Relaxed structures: Fd-3m MgAl2O4(110) on I4mm BaSrTi2O6(100) [perovskite (110)]

1 cell of MgAl2O4(110) on 1 of BaSrTi2O6(100), with [1-10] along [010]; the film is strained by −1.7% and −2.2% in the plane and +1.2% along its normal. The learned potential PET-MAD placed the film on the substrate, for up to three pairs of terminations. DFT then relaxed up to 6 Å on each side of the interface, with the rest of the substrate held and the rest of the film rigid, and the same atoms of each slab alone.

The interface (28 Al, 7 Ba, 14 Mg, 98 O, 7 Sr and 14 Ti atoms), relaxed in r2SCAN+rVV10:
168
Lattice="5.5771 0 0 0 7.928 0 0 0 53.76" pbc="T T F"
O 1.207 2.054 7.104
O 4.337 5.779 7.103
Ba 5.574 7.88 8.026
O 2.77 7.865 8.149
Ti 2.512 1.963 8.265
O 2.804 3.895 8.263
Sr 5.548 3.917 8.275
Ti 3.041 5.895 8.272
O 4.341 1.905 9.479
O 1.213 5.858 9.458
O 1.497 1.866 9.754
O 4.062 5.955 9.759
Ti 5.515 1.982 10.989
Ba 2.774 3.931 11.03
O 5.566 3.871 10.985
Ti 0.052 5.98 10.986
O 0.016 7.843 10.997
Sr 2.796 7.917 11.021
O 1.398 1.908 12.392
O 4.179 1.908 12.392
O 1.391 5.872 12.399
O 4.186 5.872 12.399
Ti 2.788 1.984 13.79
O 2.788 3.88 13.79
Sr 0 3.954 13.79
Ti 2.788 5.948 13.79
O 2.788 7.844 13.79
Ba 0 7.895 13.79
O 1.398 1.908 15.187
O 4.179 1.908 15.187
O 1.391 5.872 15.18
O 4.186 5.872 15.18
Ti 0 1.984 16.578
O 0 3.88 16.578
Ba 2.788 3.931 16.578
Ti 0 5.948 16.578
O 0 7.844 16.578
Sr 2.788 7.918 16.578
O 1.398 1.908 17.969
O 4.179 1.908 17.969
O 1.391 5.872 17.976
O 4.186 5.872 17.976
Ti 2.788 1.984 19.367
O 2.788 3.88 19.367
Sr 0 3.954 19.367
Ti 2.788 5.948 19.367
O 2.788 7.844 19.367
Ba 0 7.895 19.367
O 1.417 1.906 20.722
O 4.196 1.894 20.765
O 1.43 5.882 20.772
O 4.21 5.895 20.783
O 0.015 3.887 22.137
Ba 2.82 3.918 22.135
Sr 2.771 7.918 22.128
Ti 5.559 1.949 22.159
Ti 5.535 5.973 22.164
O 0.071 7.84 22.17
O 1.494 1.953 23.438
O 4.281 1.89 23.546
O 1.437 5.822 23.576
O 4.253 5.914 23.614
Sr 0.156 3.892 24.7
Ti 2.704 1.826 24.925
Ti 2.683 5.941 24.939
O 2.771 7.852 24.884
O 3.015 3.926 24.998
Ba 5.558 7.888 25.277
O 1.313 2.117 26.062
O 1.293 5.744 26.311
O 4.007 2.055 26.381
O 3.85 5.716 26.597
Al 3.601 3.781 26.728
Mg 0.909 2.735 27.866
O 5 3.972 27.901
Al 2.311 5.916 27.916
Mg 3.716 0.894 27.962
O 2.428 3.942 28.021
Al 5.081 5.868 28.006
O 5.218 7.667 27.958
O 2.246 7.695 28.052
O 3.704 5.696 29.226
O 0.919 5.891 29.151
Al 0.935 7.829 29.305
O 0.914 1.78 29.531
O 3.712 1.992 29.547
Al 3.695 3.857 29.452
Al 2.308 1.856 30.828
Al 5.106 1.857 30.825
O 2.451 3.758 30.849
O 4.961 3.763 30.831
Mg 0.921 4.892 30.81
Mg 3.702 6.805 30.817
O 2.157 7.907 30.837
O 5.255 7.902 30.811
O 0.918 1.765 32.105
O 3.706 1.972 32.107
Al 3.706 3.85 32.268
Al 0.918 7.814 32.268
O 3.707 5.729 32.43
O 0.917 5.935 32.429
Mg 3.707 0.911 33.71
Mg 0.916 2.824 33.709
O 2.457 3.944 33.711
O 4.954 3.945 33.71
Al 2.312 5.832 33.71
Al 5.1 5.833 33.71
O 2.167 7.719 33.71
O 5.247 7.721 33.709
O 3.706 5.729 34.99
O 0.917 5.936 34.991
Al 3.706 3.85 35.152
Al 0.918 7.814 35.152
O 0.918 1.765 35.314
O 3.705 1.971 35.313
Al 2.312 1.869 36.595
Al 5.1 1.868 36.594
O 2.459 3.757 36.593
O 4.955 3.755 36.594
Mg 0.918 4.875 36.594
Mg 3.705 6.788 36.594
O 2.166 7.909 36.594
O 5.245 7.908 36.595
O 0.918 1.765 37.874
O 3.706 1.972 37.875
Al 3.706 3.85 38.036
Al 0.918 7.814 38.036
O 3.707 5.729 38.199
O 0.917 5.935 38.198
Mg 3.707 0.911 39.479
Mg 0.916 2.824 39.478
O 2.457 3.944 39.48
O 4.954 3.945 39.479
Al 2.312 5.832 39.478
Al 5.1 5.833 39.479
O 2.167 7.719 39.478
O 5.247 7.721 39.478
O 3.706 5.729 40.758
O 0.917 5.936 40.76
Al 3.706 3.85 40.921
Al 0.918 7.814 40.921
O 0.918 1.765 41.083
O 3.705 1.971 41.082
O 2.444 3.751 42.341
O 4.971 3.762 42.292
Mg 3.702 6.869 42.3
O 2.151 0.001 42.374
Al 5.109 1.847 42.368
Al 2.305 1.863 42.381
Mg 0.927 4.902 42.396
O 5.272 7.908 42.353
O 0.919 1.805 43.683
O 3.712 1.997 43.675
Al 3.729 3.844 43.652
O 3.614 5.699 43.823
Al 0.964 7.875 43.908
O 0.965 5.932 44.065
O 5.022 4.112 44.978
Al 4.985 5.963 45.023
O 5.191 7.695 45.109
Al 2.421 5.939 45.183
O 2.249 7.718 45.246
Mg 0.682 2.704 45.405
O 2.31 3.91 45.424
Mg 3.773 0.953 45.452
Al 3.846 3.872 46.331
O 3.788 5.669 46.455
O 4.527 2.331 46.678

The strained slab of Fd-3m MgAl2O4(110) alone (28 Al, 14 Mg and 56 O atoms), relaxed in r2SCAN+rVV10:
98
Lattice="5.5771 0 0 0 7.928 0 0 0 33.6" pbc="T T F"
O 4.535 2.341 6.702
O 3.797 5.674 6.932
Al 3.859 3.881 7.055
Mg 3.78 0.96 7.922
Mg 0.692 2.707 7.977
O 2.333 3.916 7.989
O 2.261 7.723 8.146
Al 2.431 5.946 8.208
O 5.201 7.705 8.273
O 5.034 4.118 8.41
Al 4.993 5.975 8.358
O 0.973 5.938 9.323
Al 0.973 7.882 9.478
O 3.629 5.71 9.565
O 0.927 1.813 9.706
O 3.721 2.001 9.714
Al 3.733 3.851 9.728
O 2.162 0.005 11.015
Al 2.316 1.868 11.011
Al 5.118 1.854 11.022
O 2.453 3.757 11.049
Mg 0.933 4.907 10.994
O 5.283 7.914 11.035
O 4.978 3.766 11.093
Mg 3.713 6.873 11.093
O 0.928 1.77 12.312
O 3.717 1.977 12.314
Al 3.717 3.855 12.475
Al 0.929 7.819 12.475
O 3.717 5.734 12.637
O 0.927 5.94 12.636
Mg 3.717 0.916 13.917
Mg 0.927 2.829 13.917
O 2.468 3.949 13.918
O 4.965 3.95 13.917
Al 2.322 5.836 13.917
Al 5.111 5.837 13.917
O 2.177 7.723 13.917
O 5.258 7.725 13.916
O 3.717 5.734 15.197
O 0.928 5.941 15.198
Al 3.717 3.855 15.359
Al 0.928 7.819 15.359
O 0.929 1.77 15.521
O 3.716 1.976 15.521
Al 2.323 1.873 16.802
Al 5.111 1.872 16.801
O 2.469 3.761 16.8
O 4.966 3.76 16.801
Mg 0.929 4.88 16.802
Mg 3.715 6.793 16.801
O 2.176 7.914 16.802
O 5.256 7.913 16.802
O 0.928 1.77 18.081
O 3.717 1.977 18.082
Al 3.717 3.855 18.244
Al 0.929 7.819 18.243
O 3.717 5.734 18.406
O 0.927 5.94 18.405
Mg 3.717 0.916 19.686
Mg 0.927 2.829 19.685
O 2.468 3.949 19.687
O 4.965 3.95 19.686
Al 2.322 5.836 19.685
Al 5.111 5.837 19.686
O 2.177 7.723 19.685
O 5.258 7.725 19.685
O 3.717 5.734 20.965
O 0.928 5.941 20.967
Al 3.717 3.855 21.128
Al 0.928 7.819 21.128
O 0.929 1.77 21.29
O 3.716 1.976 21.289
O 2.454 3.756 22.548
O 4.981 3.767 22.499
Mg 3.712 6.874 22.507
O 2.162 0.006 22.581
Al 2.316 1.867 22.588
Al 5.12 1.852 22.575
Mg 0.938 4.907 22.603
O 5.283 7.913 22.56
O 0.929 1.81 23.89
O 3.722 2.001 23.882
Al 3.74 3.849 23.859
O 3.625 5.703 24.03
Al 0.975 7.88 24.115
O 0.976 5.937 24.272
O 5.033 4.117 25.185
Al 4.995 5.968 25.23
O 5.202 7.699 25.316
Al 2.431 5.943 25.39
O 2.26 7.723 25.453
Mg 0.693 2.709 25.612
O 2.321 3.915 25.631
Mg 3.784 0.958 25.659
Al 3.857 3.877 26.538
O 3.799 5.674 26.662
O 4.538 2.336 26.885
